Relaxed surfaces of BaTaO3 (Pm-3m)

Miller indices refer to the conventional cell with roughly a = 4.1 Å. A slab's termination, or an adsorbate's site, needn't be the most stable one. Unless it was free, the lattice is the bulk crystal's, which may come from another functional.

A (100) slab (4 Ba, 12 O and 4 Ta atoms), relaxed in RPBE:
20
Lattice="4.1495 0 0 0 8.299 0 0 0 24.099" pbc="T T F"
Ba 0 8.219 7.941
O 2.075 6.46 7.989
Ta 2.075 6.2 9.821
O 0 2.074 9.945
O 2.075 4.111 9.938
Ta 2.075 2.162 10.029
O 0 6.251 10.015
O 2.075 8.234 10.068
O 2.075 1.928 12.001
Ba 0 4.156 12.042
Ba 0 0.006 12.057
O 2.075 6.078 12.098
O 2.075 4.084 14.031
O 0 2.102 14.084
Ta 2.075 6.312 14.07
O 0 6.223 14.154
O 2.075 8.26 14.161
Ta 2.075 2.05 14.278
O 2.075 2.31 16.11
Ba 0 4.069 16.158

A (100) slab with C added as an adsorbate (8 Ba, 1 C, 24 O and 8 Ta atoms), relaxed in RPBE with the first 24 atoms held:
41
Lattice="8.299 0 0 0 8.299 0 0 0 24.099" pbc="T T F"
O 2.075 6.46 6.739
O 6.224 6.46 6.739
Ba 0 8.219 6.691
Ba 4.149 8.219 6.691
Ta 2.075 6.2 8.571
Ta 6.224 6.2 8.571
O 0 2.074 8.695
O 4.149 2.074 8.695
O 2.075 4.111 8.688
O 6.224 4.111 8.688
Ta 2.075 2.162 8.779
Ta 6.224 2.162 8.779
O 0 6.251 8.765
O 4.149 6.251 8.765
O 2.075 8.234 8.818
O 6.224 8.234 8.818
Ba 0 0.006 10.807
Ba 4.149 0.006 10.807
O 2.075 1.928 10.751
O 6.224 1.928 10.751
Ba 0 4.156 10.792
Ba 4.149 4.156 10.792
O 2.075 6.078 10.848
O 6.224 6.078 10.848
Ta 6.224 6.21 12.74
O 4.169 2.053 12.838
O 8.274 2.052 12.841
O 2.071 4.006 12.783
O 6.223 8.199 12.848
O 6.224 4.1 12.951
O 4.275 6.101 13.036
O 8.172 6.101 13.036
O 2.074 8.289 12.952
Ta 2.081 1.955 13.085
Ta 6.228 1.986 13.107
Ta 2.074 6.172 13.251
O 6.222 2.116 14.908
O 2.079 2.249 14.903
Ba 0.132 4.041 15.138
Ba 4.022 4.046 15.142
C 2.075 5.774 15.106

A (100) slab (8 Ba, 24 O and 8 Ta atoms), relaxed in RPBE with the first 24 atoms held:
40
Lattice="8.299 0 0 0 8.299 0 0 0 24.099" pbc="T T F"
O 2.075 6.46 6.739
O 6.224 6.46 6.739
Ba 0 8.219 6.691
Ba 4.149 8.219 6.691
Ta 2.075 6.2 8.571
Ta 6.224 6.2 8.571
O 0 2.074 8.695
O 4.149 2.074 8.695
O 2.075 4.111 8.688
O 6.224 4.111 8.688
Ta 2.075 2.162 8.779
Ta 6.224 2.162 8.779
O 0 6.251 8.765
O 4.149 6.251 8.765
O 2.075 8.234 8.818
O 6.224 8.234 8.818
Ba 0 0.006 10.807
Ba 4.149 0.006 10.807
O 2.075 1.928 10.751
O 6.224 1.928 10.751
Ba 0 4.156 10.792
Ba 4.149 4.156 10.792
O 2.075 6.078 10.848
O 6.224 6.078 10.848
O 4.119 2.103 12.835
O 8.267 2.094 12.829
O 2.022 4.082 12.78
O 6.175 4.082 12.787
Ta 1.957 6.31 12.822
Ta 6.106 6.31 12.822
O 4.146 6.215 12.922
O 8.295 6.213 12.925
O 2.043 8.255 12.908
O 6.189 8.256 12.902
Ta 2.052 2.047 13.027
Ta 6.203 2.048 13.029
O 2.043 2.3 14.862
O 6.197 2.296 14.863
Ba 4.095 4.047 14.917
Ba 8.248 4.051 14.919
